Relaxed surfaces of NiAgO2 (P21/m)

Miller indices refer to the conventional cell with roughly a = 10.4 Å, b = 2.8 Å, c = 6.3 Å, beta = 91.5°. A slab's termination, or an adsorbate's site, needn't be the most stable one. Unless it was free, the lattice is the bulk crystal's, which may come from another functional.

A (100) slab (8 Ag, 8 Ni and 16 O atoms), relaxed in r2SCAN:
32
Lattice="2.8167 0 0 0 6.322 0 0 0 33.5828" pbc="T T F"
O 0.704 1.803 7.277
Ag 0.704 3.818 7.739
Ni 2.113 0.73 7.812
O 0.704 5.855 8.205
O 2.113 1.134 9.779
Ag 2.113 3.164 10.286
Ni 0.704 6.314 10.283
O 2.113 5.181 10.816
O 0.704 0.544 12.293
Ni 2.113 5.735 12.83
Ag 0.704 2.555 12.872
O 0.704 4.597 13.362
O 2.113 6.258 14.859
Ni 0.704 5.101 15.316
Ag 2.113 1.98 15.41
O 2.113 4.041 15.925
O 0.704 1.421 17.658
Ag 0.704 3.482 18.173
Ni 2.113 0.361 18.267
O 0.704 5.526 18.724
O 2.113 0.865 20.221
Ag 2.113 2.907 20.711
Ni 0.704 6.049 20.753
O 2.113 4.918 21.29
O 0.704 0.281 22.767
Ag 0.704 2.298 23.297
Ni 2.113 5.47 23.299
O 0.704 4.328 23.804
O 2.113 5.929 25.378
Ag 2.113 1.644 25.844
Ni 0.704 4.732 25.771
O 2.113 3.659 26.306

A (11-1) slab (20 Ag, 20 Ni and 40 O atoms, net moment 0.8 μB), relaxed in r2SCAN:
80
Lattice="6.9211 0 0 -1.4081 10.7423 0 0 0 27.1131" pbc="T T F"
O 0.322 8.947 7.671
O 1.464 6.34 7.774
O 0.616 0.731 8.053
Ag 3.351 7.025 8.132
Ag 2.192 9.645 8.247
Ni 0.047 7.227 8.265
Ni -1.217 9.703 8.362
O -0.428 3.3 8.514
Ag 2.454 1.498 8.641
O 5.207 7.866 8.631
Ni 6.001 1.522 8.714
O 4.036 10.441 8.827
Ag 1.437 4.221 9.029
Ni 4.933 4.077 9.211
O 4.321 2.216 9.261
O 3.349 4.98 9.812
O 0.004 6.669 10.021
O -0.883 9.582 10.327
Ag 2.001 7.494 10.533
Ni 5.469 7.663 10.524
O 6.315 1.348 10.695
Ag 0.986 10.238 10.883
Ni 4.402 10.28 10.884
O 5.304 3.992 11.117
O 3.862 8.469 11.126
Ag 1.276 2.179 11.183
Ni 4.726 2.134 11.251
O 4.196 0.254 11.572
Ni 3.682 4.804 11.639
Ag 0.28 4.85 11.632
O 3.145 2.865 11.888
O 2.164 5.711 12.283
O 5.74 7.393 12.337
O 4.799 10.183 12.869
Ag 0.752 8.152 13
Ni 4.245 8.273 12.985
O 5.124 1.942 13.234
Ag 1.148 0.112 13.426
Ni 4.592 0.14 13.418
O 4.106 4.767 13.477
O 2.638 9.053 13.604
Ag 0.046 2.799 13.718
Ni 3.525 2.803 13.735
O 2.982 0.856 14.014
Ni 2.477 5.452 14.112
Ag 5.982 5.563 14.112
O 1.906 3.557 14.241
O 0.972 6.333 14.764
O 4.539 7.988 14.805
O 4.984 0.053 15.252
Ag -0.506 8.796 15.479
Ni 3.023 8.872 15.476
O 3.903 2.741 15.581
Ag -0.078 0.754 15.941
Ni 3.374 0.79 15.876
O 2.847 5.26 15.978
O 1.386 9.588 16.007
Ni 2.299 3.434 16.22
Ag 5.717 3.485 16.217
O 1.783 1.609 16.398
Ni 1.242 6.046 16.585
Ag 4.706 6.201 16.584
O 0.671 4.124 16.769
O -0.226 7.013 17.108
O 3.358 8.663 17.295
O 3.773 0.721 17.761
Ni 1.766 9.581 17.905
Ag 5.267 9.445 18.083
O 2.662 3.242 18.261
Ni 2.099 1.417 18.37
Ag 5.647 1.443 18.427
O 1.499 5.817 18.48
O 0.209 10.386 18.592
Ni 0.996 3.98 18.738
Ag 4.507 4.036 18.856
Ni -0.262 6.452 18.858
O 0.569 2.207 19.04
Ag 3.356 6.651 18.995
O -0.54 4.725 19.438
O 5.244 7.341 19.357

A (11-1) slab (20 Ag, 20 Ni and 40 O atoms, net moment 0.1 μB), relaxed in r2SCAN with the first 27 atoms held:
80
Lattice="6.9211 0 0 -1.4081 10.7423 0 0 0 26.6694" pbc="T T F"
Ni 3.499 4.896 11.262
Ag 0.076 4.985 11.258
O 3.044 2.947 11.511
O 5.893 7.415 11.766
O 1.956 5.68 11.955
O 4.805 10.149 12.209
Ag 0.851 8.111 12.462
Ni 4.35 8.2 12.459
O 5.116 2.117 12.654
Ag 1.155 0.084 12.903
Ni 4.601 0.111 12.89
O 3.984 4.855 13.077
O 2.719 8.829 13.149
Ni 3.51 2.83 13.336
Ag 0.035 2.857 13.323
O 2.995 0.824 13.571
Ni 2.353 5.484 13.767
Ag 5.851 5.573 13.763
O 1.898 3.535 14.016
O 4.747 8.004 14.27
O 0.81 6.268 14.46
O 3.659 10.737 14.714
Ag -0.295 8.699 14.967
Ni 3.203 8.788 14.964
O 3.97 2.706 15.159
Ag 0.009 0.672 15.408
Ni 3.455 0.699 15.395
O 0.316 9.286 7.011
O 0.476 0.9 7.583
Ni 0.181 7.584 7.649
O 5.216 8.014 7.838
Ag 2.152 9.791 7.805
Ni -1.275 9.854 7.8
O 6.274 3.351 8.017
Ag 3.798 6.546 8.218
Ag 2.318 1.601 8.266
Ni 5.873 1.589 8.32
O 3.988 10.472 8.513
Ag 1.135 4.209 8.697
Ni 4.723 4.094 8.774
O 4.205 2.216 8.982
O 0.265 6.69 9.225
O 3.033 4.935 9.369
O -0.915 9.65 9.769
Ni 5.621 7.717 9.891
Ag 2.022 7.625 9.985
O 6.267 1.379 10.281
Ag 0.938 10.276 10.4
Ni 4.376 10.284 10.395
O 3.878 8.455 10.611
O 5.133 4.23 10.662
Ag 1.191 2.225 10.834
Ni 4.658 2.202 10.84
O 4.171 0.213 11.065
O 2.845 5.246 15.602
O 1.553 9.488 15.566
Ni 2.36 3.384 15.813
Ag 5.772 3.435 15.813
O 1.858 1.554 15.917
Ni 1.215 5.967 16.228
Ag 4.68 6.144 16.245
O 0.733 4.038 16.345
O -0.292 6.825 16.694
O 3.515 8.68 16.83
O 3.845 0.604 17.262
Ni 1.835 9.469 17.537
Ag 5.399 9.401 17.602
O 2.752 3.22 17.691
Ni 2.181 1.38 17.87
Ag 5.719 1.381 17.923
O 1.662 5.714 18.079
O 0.306 10.364 18.087
Ni 1.056 3.976 18.283
Ag 4.605 4.131 18.341
O 0.634 2.165 18.543
Ni 0.127 6.73 18.586
O 1.44 8.058 18.576
Ag 3.515 6.924 18.67
O -0.447 4.888 18.894
O 5.548 7.512 19.066

A (012) slab (20 Ag, 20 Ni and 40 O atoms), relaxed in r2SCAN with the first 29 atoms held:
80
Lattice="8.4677 0 0 -0.214 10.4595 0 0 0 25.5996" pbc="T T F"
Ni 3.103 1.17 11.051
O 1.317 1.695 11.355
O 3.49 3.194 11.433
O 5.519 5.987 11.405
Ag 7.558 9.049 11.391
Ni 1.689 3.644 11.722
Ni 3.79 6.586 11.761
Ag 6.388 1.181 12.092
O -0.041 4.242 12.078
O 1.988 7.035 12.051
O 4.161 8.534 12.128
Ni 2.375 9.059 12.433
O 0.594 9.592 12.742
O 3.01 0.599 12.844
Ag 5.017 3.711 12.802
Ag 7.056 6.48 12.783
Ni 1.229 1.132 13.153
O 7.911 1.657 13.458
O 1.616 3.156 13.535
O 3.645 5.949 13.508
Ag 5.684 9.011 13.494
Ni 8.283 3.605 13.825
Ni 1.916 6.547 13.864
Ag 4.514 1.142 14.194
O 6.553 4.204 14.181
O 0.114 6.997 14.153
O 2.288 8.496 14.231
Ni 0.502 9.021 14.535
O 7.188 9.553 14.844
O 0.735 6.273 7.486
Ni 7.636 6.997 7.855
O 7.911 8.811 7.854
O 5.845 7.455 7.961
Ni 6.185 9.283 8.308
Ag 0.324 4.21 8.461
O 6.727 0.632 8.579
Ag 2.368 6.802 8.597
O 4.397 9.787 8.612
Ni 5.002 1.137 8.973
O 3.202 1.64 9.246
Ag 0.988 9.218 9.196
O 5.309 2.955 9.268
O 7.285 5.958 9.357
Ni 3.581 3.452 9.604
Ni 5.662 6.745 9.689
Ag 8.284 1.221 9.884
O 1.924 4.163 9.931
O 3.876 7.3 9.959
O 6.002 8.645 10.181
Ni 4.247 9.151 10.362
Ag 6.87 3.662 10.598
O 2.457 9.629 10.632
Ag 0.464 6.495 10.675
O 4.842 0.478 10.859
Ag 3.16 3.741 14.859
O 1.14 0.558 14.964
Ag 5.203 6.519 14.973
Ni 7.809 1.033 15.251
O 6.059 1.571 15.438
O 1.732 5.904 15.622
Ag 3.823 8.961 15.644
O 8.221 3.066 15.658
Ni 6.415 3.483 15.908
Ni -0.047 6.602 16.008
O 4.767 4.244 16.216
Ag 2.636 1.148 16.301
O 6.641 7.173 16.429
O 0.343 8.479 16.42
Ni 6.987 8.967 16.686
Ag 1.268 3.753 16.922
O 7.592 0.344 17.087
Ag 3.323 6.297 17.085
O 5.253 9.561 17.063
Ni 5.8 0.926 17.302
Ag 1.954 9.22 17.61
O 6.197 2.743 17.657
Ni 4.408 3.291 17.737
O 4.08 1.456 17.769
O 2.886 4.116 18.114
Ag 0.625 1.453 18.158

A (011) slab (16 Ag, 16 Ni and 32 O atoms), relaxed in r2SCAN with the first 30 atoms held:
64
Lattice="6.9211 0 0 -0.2618 10.4584 0 0 0 27.032" pbc="T T F"
Ni 3.499 3.697 11.253
Ag 0.076 3.784 11.271
O 3.865 7.092 11.454
Ag 0.893 9.091 11.694
Ni 4.339 9.12 11.688
O 5.116 0.666 11.94
O 1.956 4.292 12.114
O 5.893 6.023 12.345
O 2.733 9.649 12.52
Ag 0.035 1.224 12.766
Ni 3.51 1.195 12.772
O 3.984 3.223 13.005
Ag 0.851 6.531 13.189
Ni 4.35 6.618 13.206
O 4.805 8.57 13.431
O 1.898 1.716 13.601
Ni 2.353 3.668 13.826
Ag 5.851 3.755 13.843
O 2.719 7.064 14.027
Ni 3.193 9.091 14.26
Ag 6.668 9.062 14.266
O 3.97 0.637 14.512
O 0.81 4.264 14.687
O 4.747 5.994 14.918
O 1.587 9.62 15.093
Ni 2.363 1.166 15.344
Ag 5.81 1.195 15.338
O 2.837 3.194 15.578
Ag 6.626 6.502 15.761
Ni 3.203 6.589 15.779
O 1.486 6.6 7.543
Ag 3.33 6.997 8.158
Ni 0.059 7.097 8.341
O 0.207 8.927 8.267
O 5.194 7.475 8.907
Ag 2.076 9.367 9.066
Ni 5.591 9.366 9.157
O 6.209 0.717 9.308
O 0.119 6.034 9.859
O 3.929 9.875 9.912
Ag 1.132 1.266 10.135
Ni 4.682 1.302 10.176
O 5.082 3.12 10.4
Ag 2.028 6.525 10.619
Ni 5.534 6.723 10.655
O 3.015 1.784 10.964
O 5.956 8.643 10.979
O 0.746 1.644 16.053
O 3.688 8.502 16.068
Ni 1.169 3.563 16.377
Ag 4.675 3.762 16.413
O 1.621 7.167 16.632
Ni 2.02 8.985 16.856
Ag 5.57 9.02 16.896
O 2.773 0.411 17.121
O 6.584 4.253 17.173
O 0.493 9.569 17.724
Ni 1.111 0.92 17.875
Ag 4.626 0.919 17.966
O 1.509 2.811 18.125
Ni 6.644 3.19 18.691
O 6.496 1.36 18.764
Ag 3.373 3.289 18.873
O 5.216 3.687 19.489

A (001) slab (8 Ag, 8 Ni and 16 O atoms), relaxed in r2SCAN:
32
Lattice="2.8167 0 0 0 10.4617 0 0 0 26.5122" pbc="T T F"
Ag 2.113 2.109 7.468
Ag 0.704 4.473 7.661
O 2.113 6.27 8.268
O 0.704 8.969 8.686
Ni 0.704 7.017 9.207
O 2.113 0.819 9.292
O 0.704 3.458 9.846
Ni 2.113 9.444 9.795
O 2.113 7.617 10.335
Ni 0.704 1.463 10.4
O 0.704 9.929 10.949
Ni 2.113 3.965 10.978
O 2.113 2.024 11.529
O 0.704 4.637 12.026
Ag 2.113 6.865 12.38
Ag 0.704 9.406 12.957
Ag 2.113 1.578 13.553
Ag 0.704 4.119 14.129
O 2.113 6.347 14.484
O 0.704 8.96 14.981
Ni 0.704 7.019 15.531
O 2.113 1.054 15.561
Ni 2.113 9.521 16.11
O 0.704 3.367 16.174
Ni 0.704 1.54 16.714
O 2.113 7.526 16.664
O 0.704 10.165 17.218
Ni 2.113 3.967 17.302
O 2.113 2.016 17.823
O 0.704 4.714 18.24
Ag 2.113 6.511 18.848
Ag 0.704 8.875 19.042

A (111) slab (20 Ag, 20 Ni and 40 O atoms), relaxed in r2SCAN with the first 54 atoms held:
80
Lattice="6.9211 0 0 0.8845 10.798 0 0 0 31.2054" pbc="T T F"
Ag 0.919 10.327 11.448
Ni 4.394 10.297 11.447
O 3.865 5.54 11.573
O 3.984 1.413 12.157
O 5.893 4.289 12.184
Ag 0.893 7.424 12.282
Ni 4.339 7.454 12.283
O 2.782 10.606 12.377
O 4.854 9.341 13.005
Ni 2.353 1.65 13.06
Ag 5.851 1.73 13.098
Ag 0.851 4.582 13.124
Ni 4.35 4.662 13.162
O 2.733 7.77 13.217
O 4.805 6.505 13.845
Ni 3.248 9.656 13.939
Ag 6.694 9.686 13.94
O 0.81 2.023 14.038
O 2.719 4.9 14.064
O 2.837 0.772 14.649
O 4.747 3.648 14.675
Ni 3.193 6.813 14.775
Ag 6.668 6.783 14.774
O 1.636 9.965 14.869
O 3.708 8.7 15.497
Ni 1.207 1.009 15.552
Ag 4.705 1.089 15.59
Ag 6.626 3.941 15.615
Ni 3.203 4.021 15.653
O 1.587 7.129 15.709
O 3.659 5.864 16.337
Ni 2.102 9.015 16.431
Ag 5.548 9.045 16.432
O 6.585 1.382 16.53
O 1.573 4.259 16.556
O 1.691 0.131 17.141
O 3.6 3.007 17.167
Ag 5.522 6.143 17.265
Ni 2.047 6.172 17.266
O 7.411 9.324 17.361
Ni 0.06 0.368 18.044
O 2.562 8.059 17.988
Ag 3.559 0.449 18.082
Ag 5.48 3.3 18.107
Ni 2.057 3.38 18.145
O 7.361 6.488 18.201
O 2.512 5.223 18.828
Ni 0.955 8.375 18.923
Ag 4.401 8.404 18.924
O 5.438 0.741 19.022
O 0.426 3.618 19.048
O 1.429 10.288 19.633
Ni 0.9 5.532 19.758
Ag 4.375 5.502 19.757
O 1.491 6.024 7.643
Ag 3.335 6.246 8.339
Ni 6.985 6.3 8.542
O 7.111 8.106 8.889
O 5.198 6.508 9.187
O 7.072 4.956 9.795
Ag 2.057 8.316 9.773
Ni 5.589 8.275 9.877
O 5.947 9.975 10.509
Ag 2.028 5.221 10.645
Ni 5.546 5.367 10.714
O 3.908 8.564 10.728
O 5.955 7.158 11.484
O 6.261 8.671 19.721
O 1.386 7.264 20.477
Ni 6.67 10.462 20.491
Ag 3.267 10.608 20.56
O 6.268 5.854 20.697
Ni 6.626 7.554 21.328
O 4.259 0.076 21.41
Ag 3.237 7.513 21.432
O 7.018 9.321 22.019
O 5.105 7.724 22.316
Ni 5.231 9.53 22.664
Ag 1.961 9.584 22.866
O 3.804 9.807 23.562

A (301) slab (16 Ag, 16 Ni and 32 O atoms), relaxed in r2SCAN with the first 24 atoms held:
64
Lattice="2.8167 0 0 0 21.9096 0 0 0 26.4643" pbc="T T F"
O 0.704 20.112 11.121
Ni 2.113 21.365 11.198
O 0.704 0.706 11.264
Ag 2.113 16.834 11.664
Ag 0.704 11.254 11.783
O 2.113 5.473 12.182
Ni 0.704 6.724 12.249
O 2.113 7.976 12.326
Ag 0.704 2.205 12.724
O 2.113 18.395 13.101
Ni 0.704 19.617 13.076
O 0.704 12.792 13.235
O 2.113 20.852 13.229
Ni 2.113 14.027 13.388
O 0.704 15.249 13.363
Ag 2.113 9.529 13.74
O 0.704 3.758 14.138
Ni 2.113 5.011 14.215
O 0.704 6.261 14.282
Ag 2.113 0.48 14.681
Ag 0.704 16.81 14.801
O 2.113 11.028 15.2
Ni 0.704 12.279 15.267
O 2.113 13.532 15.344
O 0.461 15.59 7.401
O 0.704 1.598 7.542
O 0.703 4.038 7.478
Ni 2.112 2.844 7.569
Ni 1.866 16.772 7.589
O 0.429 18.028 7.592
Ag 2.548 20.106 7.936
Ag 0.679 5.631 8.809
O 1.923 13.627 9.18
Ni 0.496 14.814 9.228
O 2.129 21.807 9.166
Ni 0.708 1.138 9.341
Ag 2.446 11.61 9.294
O 2.11 2.367 9.53
O 1.904 16.045 9.59
Ag 0.815 18.438 9.81
O 0.643 7.217 10.167
O 0.599 9.765 10.24
Ni 2.038 8.475 10.335
Ag 2.106 3.971 10.805
Ag 0.707 7.76 15.659
Ni 0.757 3.248 16.135
O 2.189 1.966 16.234
O 2.156 4.508 16.297
Ag 2.214 15.227 16.651
O 0.706 9.359 16.933
O 0.248 17.542 16.924
Ni 2.118 10.587 17.121
Ag 2.768 0.085 17.257
O 0.719 11.824 17.294
Ni 1.655 18.773 17.308
O 0.238 19.954 17.382
Ag 2.132 6.094 17.654
Ag 1.072 13.528 18.497
Ni 0.709 8.88 18.894
O 2.116 10.126 18.92
O 1.615 15.569 18.933
Ni 0.23 16.814 18.94
O 2.117 7.686 18.985
O 1.64 17.996 19.128

A (012) slab (20 Ag, 20 Ni and 40 O atoms, net moment 0.9 μB), relaxed in r2SCAN:
80
Lattice="8.4677 0 0 -0.214 10.4595 0 0 0 27.6884" pbc="T T F"
O 8.269 8.097 7.753
O 0.87 5.584 8.017
Ni 7.824 6.376 8.196
O 6.083 7.055 8.209
O 7.285 0.007 8.486
Ni 6.731 8.784 8.485
Ag 2.431 6.369 8.973
Ag 1.175 8.893 9.145
Ag 0.053 0.881 9.796
O 7.253 5.57 9.764
Ni 5.688 6.516 9.947
O 3.921 7.218 10.136
O 6.063 8.528 10.217
Ni 4.314 9.092 10.422
Ag 7.323 3.42 10.535
O 2.556 9.699 10.508
O 4.903 0.427 10.597
Ni 3.223 1.062 10.933
Ag 0.446 6.399 10.962
O 1.437 1.642 11.13
O 3.677 2.834 11.236
Ag 7.637 8.993 11.489
Ni 1.962 3.479 11.678
O 5.372 5.893 11.669
Ag 6.46 1.05 11.838
Ni 3.737 6.644 11.971
O 0.277 4.303 12.073
O 1.978 7.268 12.222
O 4.151 8.57 12.324
Ag 5.207 3.557 12.524
Ni 2.394 9.09 12.535
O 2.986 0.453 12.841
O 0.62 9.599 12.839
Ni 1.248 1.068 13.037
Ag 6.936 6.479 13.013
O 7.967 1.617 13.202
O 1.723 2.892 13.535
Ag 5.662 9.061 13.625
Ni -0.031 3.52 13.71
O 3.512 5.991 13.712
O 6.71 4.193 14.004
Ni 1.793 6.664 14.01
Ag 4.53 1.11 14.064
O 0.044 7.327 14.178
O 2.255 8.559 14.523
Ag 3.294 3.682 14.714
Ni 0.488 9.103 14.656
O 7.197 9.706 14.845
O 1.084 0.469 14.958
Ni 7.804 1.072 15.175
Ag 5.017 6.613 15.188
O 6.053 1.607 15.369
O 8.245 2.899 15.494
Ni 6.482 3.526 15.739
O 1.479 5.889 15.651
Ag 3.768 9.118 15.873
O 4.847 4.282 16.046
Ni 8.259 6.698 16.035
Ag 2.57 1.17 16.213
O 6.546 7.34 16.477
O 0.317 8.58 16.484
Ag 1.306 3.772 16.748
Ni 6.987 9.118 16.753
O 5.314 9.736 17.127
O 7.646 0.471 17.19
Ag 2.914 6.745 17.188
Ni 5.892 1.078 17.282
O 4.145 1.641 17.485
O 6.292 2.945 17.571
Ni 4.528 3.649 17.765
Ag 1.702 9.299 17.873
O 2.964 4.596 17.95
Ag 0.565 1.27 18.555
Ag 7.783 3.794 18.734
Ni 3.481 1.373 19.219
O 2.921 10.148 19.221
O 4.132 3.102 19.5
Ni 2.39 3.784 19.515
O 0.876 4.579 19.69
O 1.942 2.062 19.946
